Relaxed structures from a DFT study of the gas-phase reaction Hf(CH3)2Cp2 + HOSiH2OSiH2OH → Hf(OSiH2OSiH2OH)(CH3)Cp2 + CH4; second reactant: a molecular model of a pair of neighbouring silanols, surface modeled: silica

They can include metastable forms and fragments. Learned potentials proposed many of the starting structures.

The reactants' complex (12 C, 22 H, 1 Hf, 3 O and 2 Si atoms, singlet), relaxed in ωB97X-D3(BJ):
40
pbc="F F F"
Hf -0.815 0.956 -0.293
C -0.836 -1.036 0.812
H -1.652 -0.981 1.555
H 0.065 -1.355 1.362
H -1.091 -1.829 0.087
C -3.015 0.949 -0.782
H -3.353 1.827 -1.361
H -3.273 0.056 -1.378
H -3.624 0.921 0.139
C 0.815 -0.332 -1.721
H 1.352 -1.171 -1.282
C 1.239 1.018 -1.711
H 2.167 1.385 -1.274
C 0.253 1.792 -2.383
H 0.292 2.865 -2.565
C -0.774 0.914 -2.809
H -1.679 1.199 -3.344
C -0.433 -0.393 -2.389
H -1.035 -1.29 -2.538
C -1.539 3.065 0.876
H -2.432 3.569 0.509
C -1.505 2.06 1.874
H -2.368 1.652 2.4
C -0.158 1.661 2.051
H 0.196 0.914 2.761
C 0.643 2.402 1.147
H 1.726 2.334 1.048
C -0.215 3.274 0.421
H 0.096 3.993 -0.335
O 0.253 -4.173 1.248
H -0.37 -3.442 1.347
Si 1.313 -4.06 0.003
H 0.617 -3.722 -1.264
H 1.991 -5.371 -0.076
O 2.431 -2.884 0.233
Si 3.102 -1.92 1.369
H 2.662 -2.391 2.707
H 4.572 -1.941 1.227
O 2.664 -0.349 1.141
H 1.718 -0.168 1.188
